Computed properties of MgTa2Se4 (Pnnm)

MgTa2Se4 was derived from MgNb2S4 (Pnnm; itself a constructed crystal) by replacing Nb by Ta, then replacing S by Se.

Method
VASP relaxed the cell in r2SCAN, with PBE PAW potentials (Mg, Se, Ta_pv), a 450 eV cutoff, Gaussian smearing of 0.02 eV. That geometry also served for the hybrid HSE06 (VASP). A copy was also relaxed with PBEsol (VASP) and the machine-learned potential PET-MAD-S 1.6+D3(BJ).

Computing times, on virtual CPUs of a shared Intel Xeon server
Method | k-points | One run
r2SCAN (VASP) | 4×2×7 | not given
r2SCAN (GPAW) | 4×2×7 | 13 min on 8 CPUs
PBEsol (VASP) | 4×2×7 | not given
MS2 (VASP) | 4×2×7 | not given
revPBE0 (VASP) | 2×1×4 | not given
HSE06 (VASP) | 2×1×4 | not given
PET-MAD-S 1.6+D3(BJ) | n/a | under 1 s on 1 CPU
One run is the wall time to compute the 14-atom cell from scratch, at fixed geometry with those k-points, plus any analysis of its bands, orbitals and charges, which differs between methods.

Structure
Orthorhombic, Pnnm (No. 58), with a = 6.032 Å, b = 13.523 Å, c = 3.514 Å
Mg 2a (0, 0, 0)
Se 4g (0.670, 0.1276, 0), 4g (0.321, 0.6265, 0)
Ta 4g (0.009, 0.2505, 0)

Mg has 6 Se at 2.63 to 2.68 Å; Ta has 6 Se at 2.59 to 2.64 Å.

Properties
Property | r2SCAN | HSE06 | PBEsol | PET-MAD-S 1.6+D3(BJ)
Band gap (eV) | 0.54 | 0.79 | 0.34 | n/a
Formation energy (eV/atom) | −1.034 | n/a | −0.935 | −1.065
Volume per atom (Å³) | 20.47 | n/a | 20.05 | 20.17
Bulk modulus (GPa) | 83 | n/a | 80 | 80
Harmonic-mean electron mass (m_e) | 0.537 | n/a | 0.497 | n/a
Harmonic-mean hole mass (m_e) | 0.62 | n/a | 0.70 | n/a
Shear modulus (GPa) | 51 | n/a | 48 | 53
Debye temperature from elasticity (K) | 303 | n/a | 294 | 307

In r2SCAN the gap is indirect; the valence edge is mainly Ta d; the conduction edge is mainly Ta d. revPBE0 typically makes a semiconductor's gap 0.6 eV too wide. The hybrid revPBE0 in the program VASP disagrees on the band gap, giving 1.45 eV.

Stability
At 0 K, PBEsol finds no imaginary vibration at the zone centre.